Relaxed surfaces of Ti3N2 (C2/m)

Miller indices refer to the conventional cell with roughly a = 15.1 Å, b = 3.0 Å, c = 5.0 Å, beta = 102.0°. A slab's termination, or an adsorbate's site, needn't be the most stable one. Unless it was free, the lattice is the bulk crystal's, which may come from another functional.

A (30-1) slab (20 N and 30 Ti atoms), relaxed in r2SCAN:
50
Lattice="3.0138 0 0 0 18.2885 0 0 0 22.9822" pbc="T T F"
N 1.507 4.493 7.301
N 1.507 7.522 7.324
N 1.507 16.662 7.254
N 1.507 10.516 7.36
Ti 0 15.283 7.428
Ti 0 6.067 7.458
Ti 0 11.837 7.473
Ti 0 18.083 7.475
Ti 0 3.158 7.594
Ti 0 8.981 7.601
Ti 1.507 1.314 9.407
N 0 12.118 9.432
N 0 15.134 9.399
Ti 1.507 16.657 9.449
Ti 1.507 4.598 9.452
N 0 6.034 9.459
Ti 1.507 7.452 9.476
Ti 1.507 10.667 9.545
Ti 1.507 13.597 9.458
N 0 18.154 9.482
N 1.507 1.473 11.44
Ti 0 0.029 11.519
Ti 0 2.965 11.479
N 1.507 4.502 11.491
Ti 0 6.039 11.503
N 1.507 7.532 11.543
Ti 0 8.976 11.463
Ti 0 12.206 11.506
N 1.507 13.647 11.491
Ti 0 15.087 11.476
Ti 1.507 16.626 13.437
Ti 1.507 1.552 13.507
N 0 2.97 13.523
Ti 1.507 4.406 13.53
N 0 9.139 13.5
Ti 1.507 10.637 13.533
Ti 1.507 13.696 13.524
Ti 1.507 7.691 13.575
N 0 12.159 13.583
N 0 15.175 13.55
Ti 0 0.023 15.382
Ti 0 5.846 15.388
Ti 0 2.938 15.524
Ti 0 9.21 15.507
Ti 0 15.457 15.509
Ti 0 12.01 15.554
N 1.507 16.777 15.622
N 1.507 1.482 15.659
N 1.507 4.511 15.681
N 1.507 10.631 15.728

A (40-1) slab (12 N and 18 Ti atoms), relaxed in r2SCAN with the first 10 atoms held:
30
Lattice="3.0138 0 0 1.5069 10.8386 0 0 0 24.3631" pbc="T T F"
Ti 1.507 4.602 10.791
N 3.014 6.035 10.941
Ti 1.507 7.49 11.264
N 3.014 8.981 11.568
Ti 1.507 10.472 11.873
N 1.507 1.089 12.196
Ti 3.014 2.521 12.345
Ti 3.014 5.73 13.006
N 1.507 7.123 13.289
Ti 3.014 8.516 13.572
Ti 1.507 8.499 7.521
N 3.014 9.809 7.452
Ti 3.014 0.486 7.912
N 1.507 1.912 8.056
Ti 3.014 3.278 8.589
N 1.507 4.802 8.65
Ti 3.014 6.117 8.885
Ti 3.014 9.469 9.589
N 3.014 0.042 9.867
Ti 1.507 1.411 10.153
Ti 1.507 0.875 14.195
N 3.014 2.311 14.361
Ti 1.507 3.776 14.651
N 3.014 5.251 15.032
Ti 1.507 6.838 15.361
N 3.014 8.265 15.704
Ti 1.507 9.654 15.67
Ti 3.014 1.935 16.339
N 1.507 3.282 16.803
Ti 3.014 4.665 16.877

A (20-1) slab (12 N and 18 Ti atoms), relaxed in r2SCAN with the first 10 atoms held:
30
Lattice="3.0138 0 0 1.5069 7.9109 0 0 0 28.044" pbc="T T F"
Ti 3.014 3.356 12.065
N 1.507 2.002 12.554
Ti 3.014 0.551 12.895
N 3.014 6.987 13.27
Ti 1.507 5.512 13.645
N 3.014 4.061 13.987
Ti 1.507 2.706 14.475
Ti 3.014 7.439 15.276
N 1.507 6.062 15.628
Ti 3.014 4.685 15.979
Ti 3.014 5.106 7.559
N 1.507 3.809 7.793
Ti 3.014 2.447 8.405
N 1.507 0.958 8.489
Ti 1.507 7.515 8.862
N 3.014 5.946 9.289
Ti 1.507 4.574 9.855
Ti 1.507 1.391 10.587
N 3.014 0.02 10.893
Ti 3.014 6.561 11.248
Ti 3.014 1.54 16.809
N 1.507 0.168 17.258
Ti 1.507 6.624 17.586
N 3.014 5.152 18.007
Ti 1.507 3.67 18.359
N 3.014 2.209 18.777
Ti 1.507 0.836 19.156
Ti 3.014 5.605 19.921
N 1.507 4.321 20.459
Ti 3.014 2.935 20.635
